Relaxed structures: I4122 CdAs2(110) on P3221 SiO2(10-10)

2 cells of CdAs2(110) on 2 of SiO2(10-10), with [001] along [1-210]; the film is strained by +3.7% and −4.8% in the plane and −0.6% along its normal. The learned potential PET-MAD placed the film on the substrate, for up to three pairs of terminations. DFT then relaxed up to 6 Å on each side of the interface, with the rest of the substrate held and the rest of the film rigid, and the same atoms of each slab alone.

The interface (32 As, 16 Cd, 60 O and 30 Si atoms), relaxed in r2SCAN+rVV10:
138
Lattice="4.874 0 0 0 10.7655 0 0 0 57.6" pbc="T T F"
O 4.473 4.505 7.061
O 4.473 9.888 7.061
Si 4.843 3.753 8.312
Si 4.843 9.136 8.312
O 4.135 2.419 8.854
O 4.135 7.802 8.854
O 1.075 4.196 9.408
O 1.075 9.578 9.408
O 2.128 1.178 9.998
O 2.128 6.56 9.998
Si 3.595 1.794 10.244
Si 3.595 7.177 10.244
Si 1.16 5.38 10.52
Si 1.16 10.763 10.52
O 4.555 0.599 10.75
O 4.555 5.982 10.75
O 3.562 2.972 11.346
O 3.562 8.355 11.346
O 1.696 4.76 11.903
O 1.696 10.143 11.903
Si 2.619 3.579 12.507
Si 2.619 8.961 12.507
O 1.676 2.396 13.071
O 1.676 7.778 13.071
O 3.544 4.193 13.671
O 3.544 9.575 13.671
O 4.529 1.19 14.24
O 4.529 6.573 14.24
Si 1.132 1.794 14.466
Si 1.132 7.177 14.466
Si 3.569 0 14.766
Si 3.569 5.383 14.766
O 2.092 0.604 14.992
O 2.092 5.987 14.992
O 1.107 2.984 15.56
O 1.107 8.367 15.56
O 4.112 4.779 16.158
O 4.112 10.161 16.158
Si 0.173 3.588 16.726
Si 0.173 8.971 16.726
O 4.112 2.398 17.294
O 4.112 7.781 17.294
O 1.107 4.193 17.892
O 1.107 9.575 17.892
O 2.092 1.19 18.461
O 2.092 6.573 18.461
Si 3.569 1.794 18.687
Si 3.569 7.177 18.687
Si 1.132 0 18.987
Si 1.132 5.383 18.987
O 4.529 0.604 19.212
O 4.529 5.987 19.212
O 3.544 2.984 19.781
O 3.544 8.367 19.781
O 1.675 4.779 20.379
O 1.675 10.161 20.379
Si 2.61 3.588 20.947
Si 2.61 8.971 20.947
O 1.675 2.398 21.515
O 1.675 7.781 21.515
O 3.544 4.193 22.113
O 3.544 9.575 22.113
O 4.529 1.19 22.682
O 4.529 6.573 22.682
Si 1.132 1.794 22.908
Si 1.132 7.177 22.908
Si 3.563 0 23.202
Si 3.585 5.383 23.212
O 2.086 0.601 23.418
O 2.104 5.987 23.442
O 1.121 2.968 24.03
O 1.065 8.347 24.005
O 4.216 4.842 24.598
O 4.075 10.156 24.592
Si 0.253 3.649 25.204
Si 0.172 9.004 25.175
O 4.103 2.59 25.837
O 4.128 7.872 25.881
O 1.222 9.702 26.169
O 1.243 4.195 26.385
O 2.012 1.428 26.805
O 2.064 6.612 26.976
Si 3.546 1.831 27.129
Si 3.579 7.181 27.235
Si 1.173 0.097 27.317
O 4.463 0.528 27.413
Si 1.125 5.397 27.457
O 4.459 5.827 27.554
O 3.688 2.806 28.456
O 3.636 8.074 28.536
Cd 2.469 9.836 29.085
As 1.9 4.993 29.785
As 2.733 2.728 29.981
Cd 3.591 6.861 30.611
As 0.778 8.439 30.605
As 4.408 10.501 30.715
As 0.544 5.142 31.881
As 4.178 3.076 32.049
Cd 1.196 1.204 32.117
As 2.01 8.17 32.662
As 3.154 10.358 32.798
Cd 2.37 4.1 33.946
Cd 0.139 9.075 34.272
As 0.643 2.932 35.88
As 4.266 5.008 35.879
As 3.08 8.315 35.88
As 1.829 10.391 35.879
Cd 3.676 1.276 36.967
Cd 1.239 6.659 36.967
As 1.831 2.941 38.021
As 3.09 5.004 38.026
As 4.268 8.324 38.021
As 0.653 10.387 38.026
Cd 0.019 3.965 39.767
Cd 2.456 9.347 39.767
As 3.08 2.932 41.503
As 1.829 5.008 41.502
As 0.643 8.315 41.503
As 4.266 10.391 41.502
Cd 1.239 1.276 42.589
Cd 3.676 6.659 42.589
As 4.268 2.941 43.644
As 0.653 5.004 43.648
As 1.831 8.324 43.644
As 3.09 10.387 43.648
Cd 2.456 3.965 45.39
Cd 0.019 9.347 45.39
As 0.628 2.908 47.082
As 4.28 5.01 47.096
As 3.112 8.312 47.155
As 1.806 10.366 47.154
Cd 3.772 1.093 48.139
Cd 1.146 6.817 48.145
As 1.937 2.868 49.155
As 2.989 5.058 49.181
As 4.24 8.343 49.328
As 0.68 10.342 49.328
Cd 4.87 3.877 50.573

The strained slab of I4122 CdAs2(110) alone (32 As and 16 Cd atoms), relaxed in r2SCAN+rVV10:
48
Lattice="4.874 0 0 0 10.7655 0 0 0 35.84" pbc="T T F"
Cd 2.432 9.458 7.358
As 3.127 3.092 8.326
As 1.734 5.07 8.325
As 0.471 8.33 8.533
As 4.39 10.595 8.531
Cd 1.354 1.643 9.583
Cd 3.506 6.518 9.586
As 4.206 3.048 10.546
As 0.656 5.112 10.545
As 1.821 8.395 10.605
As 3.041 10.535 10.603
Cd 2.43 4.08 12.308
Cd 4.867 9.465 12.308
As 0.619 3.046 14.037
As 4.242 5.121 14.036
As 3.056 8.429 14.037
As 1.805 10.504 14.036
Cd 3.652 1.389 15.123
Cd 1.215 6.772 15.123
As 1.807 3.055 16.178
As 3.066 5.118 16.182
As 4.244 8.437 16.178
As 0.629 10.501 16.182
Cd 4.87 4.078 17.923
Cd 2.433 9.461 17.923
As 3.056 3.046 19.66
As 1.805 5.121 19.658
As 0.619 8.429 19.66
As 4.242 10.504 19.658
Cd 1.215 1.389 20.746
Cd 3.652 6.772 20.746
As 4.244 3.055 21.8
As 0.629 5.118 21.805
As 1.807 8.437 21.8
As 3.066 10.501 21.805
Cd 2.433 4.078 23.546
Cd 4.87 9.461 23.546
As 0.604 3.022 25.238
As 4.256 5.124 25.252
As 3.089 8.425 25.312
As 1.782 10.48 25.31
Cd 3.748 1.206 26.295
Cd 1.122 6.93 26.302
As 1.913 2.982 27.311
As 2.966 5.171 27.338
As 4.216 8.457 27.485
As 0.656 10.456 27.485
Cd 4.846 3.99 28.73

The interface (32 As, 16 Cd, 60 O and 30 Si atoms), relaxed in r2SCAN+rVV10:
138
Lattice="4.874 0 0 0 10.7655 0 0 0 56" pbc="T T F"
O 0.984 3.945 6.679
O 0.984 9.328 6.679
O 2.753 0.761 6.918
O 2.753 6.143 6.918
Si 1.468 5.165 7.469
Si 1.468 10.547 7.469
Si 3.839 1.584 7.686
Si 3.839 6.967 7.686
O 0.406 1.032 7.775
O 0.406 6.415 7.775
O 3.558 2.802 8.631
O 3.558 8.185 8.631
O 1.97 4.863 9.033
O 1.97 10.246 9.033
Si 2.636 3.586 9.728
Si 2.636 8.969 9.728
O 1.626 2.47 10.303
O 1.626 7.852 10.303
O 3.572 4.16 10.915
O 3.572 9.543 10.915
O 4.532 1.18 11.438
O 4.532 6.563 11.438
Si 1.129 1.802 11.682
Si 1.129 7.185 11.682
Si 3.569 0 11.983
Si 3.569 5.383 11.983
O 2.092 0.604 12.209
O 2.092 5.987 12.209
O 1.107 2.984 12.778
O 1.107 8.367 12.778
O 4.112 4.779 13.376
O 4.112 10.161 13.376
Si 0.173 3.588 13.944
Si 0.173 8.971 13.944
O 4.112 2.398 14.512
O 4.112 7.781 14.512
O 1.107 4.193 15.11
O 1.107 9.575 15.11
O 2.092 1.19 15.678
O 2.092 6.573 15.678
Si 3.569 1.794 15.904
Si 3.569 7.177 15.904
Si 1.132 0 16.204
Si 1.132 5.383 16.204
O 4.529 0.604 16.43
O 4.529 5.987 16.43
O 3.544 2.984 16.999
O 3.544 8.367 16.999
O 1.675 4.779 17.597
O 1.675 10.161 17.597
Si 2.61 3.588 18.165
Si 2.61 8.971 18.165
O 1.675 2.398 18.733
O 1.675 7.781 18.733
O 3.544 4.193 19.331
O 3.544 9.575 19.331
O 4.529 1.19 19.899
O 4.529 6.573 19.899
Si 1.132 1.794 20.125
Si 1.132 7.177 20.125
Si 3.569 0 20.425
Si 3.569 5.383 20.425
O 2.092 0.604 20.651
O 2.092 5.987 20.651
O 1.107 2.984 21.22
O 1.107 8.367 21.22
O 4.136 4.802 21.822
O 4.135 10.17 21.812
Si 0.187 3.595 22.381
Si 0.284 9.078 22.419
O 4.133 2.39 22.917
O 4.282 8 23.245
O 1.323 9.79 23.429
O 1.147 4.148 23.548
O 2.274 6.463 23.892
O 2.179 1.383 24.307
Si 3.714 1.861 24.382
Si 3.643 7.14 24.43
Si 1.267 0.099 24.647
Si 1.312 5.362 24.589
O 4.618 0.601 24.832
O 4.707 5.986 24.901
O 3.932 3.115 25.391
O 3.21 7.974 25.759
O 2.048 4.845 25.948
O 1.806 10.172 25.992
Si 3.036 3.693 26.618
Si 2.008 8.707 26.647
O 0.764 7.782 26.775
O 2.255 2.602 27.407
Cd 4.069 6.484 27.572
As 4.352 0.249 28.536
As 0.095 3.861 28.467
As 3.113 8.982 28.767
As 1.586 5.899 28.937
Cd 2.366 1.763 29.428
Cd 4.672 7.328 30.442
As 0.468 0.433 30.746
As 3.891 3.64 30.652
As 1.73 9.113 30.803
As 2.635 5.678 31.112
Cd 0.876 4.2 32.527
Cd 3.566 10.02 32.528
As 1.615 0.075 34.26
As 2.801 3.382 34.259
As 4.052 5.458 34.26
As 0.364 8.765 34.259
Cd 4.648 1.732 35.347
Cd 2.211 7.115 35.347
As 2.803 0.066 36.401
As 1.625 3.386 36.406
As 0.366 5.449 36.401
As 4.062 8.769 36.406
Cd 3.428 4.426 38.147
Cd 0.991 9.808 38.147
As 4.052 0.075 39.883
As 0.364 3.382 39.882
As 1.615 5.458 39.883
As 2.801 8.765 39.882
Cd 2.211 1.732 40.969
Cd 4.648 7.115 40.969
As 0.366 0.066 42.024
As 4.062 3.386 42.028
As 2.803 5.449 42.024
As 1.625 8.769 42.028
Cd 0.991 4.426 43.77
Cd 3.428 9.808 43.77
As 1.6 0.099 45.462
As 2.778 3.407 45.534
As 4.085 5.461 45.535
As 0.378 8.763 45.476
Cd 4.744 1.915 46.519
Cd 2.118 6.956 46.525
As 2.909 0.139 47.535
As 3.962 8.715 47.561
As 1.652 3.431 47.708
As 0.338 5.43 47.708
Cd 0.968 9.896 48.953
